Relaxed structures from a DFT study of the aqueous cleavage of the Si-N bond of Si(NH2)F2-NH2 (a cluster model of silicon nitride) by HF; 3 further explicit waters

They can include metastable forms and fragments. Learned potentials proposed many of the starting structures.

The reactants' complex (3 F, 11 H, 2 N, 3 O and 1 Si atoms, singlet), relaxed in B3LYP-D4 in a continuum of water:
20
pbc="F F F"
N 1.453 0.136 -1.037
Si 0.418 -0.864 -1.925
F 0.966 -2.35 -2.215
F 0.328 -0.214 -3.395
N -1.065 -1.075 -1.133
F 1.883 -1.112 1.732
O -0.526 -1.257 1.703
O -0.046 2.365 0.077
O -1.332 1.262 2.226
H 1.751 -0.188 -0.111
H 2.235 0.574 -1.525
H -1.658 -1.857 -1.415
H -1.64 -0.246 -0.972
H -0.878 1.717 1.472
H -0.754 -1.318 0.742
H 0.86 -1.186 1.743
H 0.455 1.635 -0.361
H -0.853 -0.353 1.969
H -0.94 1.643 3.027
H -0.658 2.689 -0.601

The products' complex (3 F, 11 H, 2 N, 3 O and 1 Si atoms, singlet), relaxed in B3LYP-D4 in a continuum of water:
20
pbc="F F F"
N 1.529 -0.333 1.392
Si 1.182 1.233 0.734
F 2.376 2.324 0.418
F 1.007 1.887 2.31
N -0.604 -1.323 -1.545
F 1.353 0.613 -0.864
O -0.371 1.738 0.327
O -2.107 1.067 -1.661
O -0.87 -1.82 1.228
H 1.83 -0.382 2.363
H -1.954 1.625 -2.438
H 0.334 -0.895 -1.559
H -0.672 -2.081 -2.23
H 2.068 -0.982 0.82
H -1.474 1.397 -0.975
H -0.78 -1.675 -0.576
H -0.701 -2.709 1.575
H -1.287 -0.561 -1.755
H -0.83 2.19 1.049
H -0.026 -1.313 1.387

An intermediate (3 F, 11 H, 2 N, 3 O and 1 Si atoms, singlet), relaxed in B3LYP-D4 in a continuum of water:
20
pbc="F F F"
N -1.318 -0.321 -0.375
Si 0.626 -0.516 -0.461
F 0.378 -2.096 -1.047
F 2.297 -0.652 -0.693
N 0.467 0.067 -2.334
F -0.354 -0.305 3.182
O 0.679 -1.139 1.191
O 0.721 1.127 0.056
O -0.941 2.189 1.973
H -1.658 -0.47 0.58
H -1.646 0.61 -0.652
H -0.123 -0.545 -2.908
H 0.099 1.019 -2.424
H 1.623 1.403 0.269
H -0.351 1.887 1.242
H 0.724 -2.105 1.238
H 1.391 0.072 -2.776
H 0.093 -0.658 2.314
H -0.901 1.435 2.589
H -1.807 -1.001 -0.965

An intermediate (3 F, 11 H, 2 N, 3 O and 1 Si atoms, singlet), relaxed in B3LYP-D4 in a continuum of water:
20
pbc="F F F"
N 1.078 0.388 -1.226
Si -0.54 -0.573 -0.821
F -1.223 0.816 -0.142
F -1.147 -0.129 -2.351
N -2.219 -1.505 -0.531
F 0.123 -1.983 -1.509
O 0.048 -1.024 0.751
O 1.633 2.586 0.7
O 0.772 0.79 2.581
H 1.079 0.747 -2.184
H 1.904 -0.212 -1.138
H -3.025 -0.946 -0.826
H -2.36 -1.735 0.457
H 1.23 1.197 -0.598
H -2.263 -2.387 -1.051
H 0.584 -1.829 0.747
H 1.336 2.009 1.448
H 0.98 3.3 0.661
H 1.495 0.409 3.103
H 0.515 0.079 1.93

An intermediate (3 F, 11 H, 2 N, 3 O and 1 Si atoms, singlet), relaxed in B3LYP-D4 in a continuum of water:
20
pbc="F F F"
N 1.241 0.992 0.6
Si -0.338 0.772 1.585
F -1.163 2.176 1.486
F 0.495 1.295 2.95
N -0.815 -0.672 2.314
F -0.194 1.563 -1.766
O -1.144 0.273 0.021
O 0.773 -0.625 -2.875
O -0.587 -2.062 -1.003
H 1.046 1.364 -0.35
H 1.724 0.094 0.463
H 0.035 -2.582 -0.47
H -1.416 -1.365 1.88
H 1.912 1.616 1.064
H -0.575 -0.893 3.275
H -0.844 0.871 -0.809
H 0.421 0.248 -2.555
H 0.456 -0.714 -3.786
H -0.045 -1.672 -1.738
H -0.982 -0.679 -0.286

An intermediate (3 F, 11 H, 2 N, 3 O and 1 Si atoms, singlet), relaxed in B3LYP-D4 in a continuum of water:
20
pbc="F F F"
N -0.179 -0.289 1.797
Si 0.423 -1.593 0.463
F 0.469 -2.693 1.685
F 1 -2.737 -0.647
N -1.039 -1.348 -0.43
F 1.42 1.021 -3.122
O 1.766 -0.618 0.302
O -0.628 1.062 -1.819
O -0.339 2.442 0.548
H -0.291 0.659 1.402
H -1.069 -0.542 2.238
H -1.884 -1.037 0.048
H -1.279 -2.05 -1.129
H -0.523 1.66 -1.04
H 2.411 -0.935 -0.347
H 0.504 -0.206 2.556
H 0.572 1.036 -2.566
H 0.484 2.944 0.664
H -1.044 3.058 0.803
H -0.776 0.166 -1.404

An intermediate (3 F, 11 H, 2 N, 3 O and 1 Si atoms, singlet), relaxed in B3LYP-D4 in a continuum of water:
20
pbc="F F F"
N -0.606 1.068 -0.583
Si -1.061 -0.449 0.468
F -2.085 -0.922 -0.714
F -1.69 0.557 1.589
N -1.721 -1.918 1.526
F 2.47 0.002 -0.441
O 0.44 -1.039 0.587
O 1.251 0.278 -2.736
O 1.818 2.319 0.578
H 0.075 1.683 -0.1
H -1.424 1.642 -0.813
H -1.53 -2.824 1.084
H -2.734 -1.875 1.684
H 1.81 0.126 -1.927
H 1.259 -0.608 0.163
H 1.877 2.25 1.542
H 2.177 1.457 0.234
H 1.108 -0.602 -3.115
H -1.279 -1.949 2.451
H -0.155 0.804 -1.478
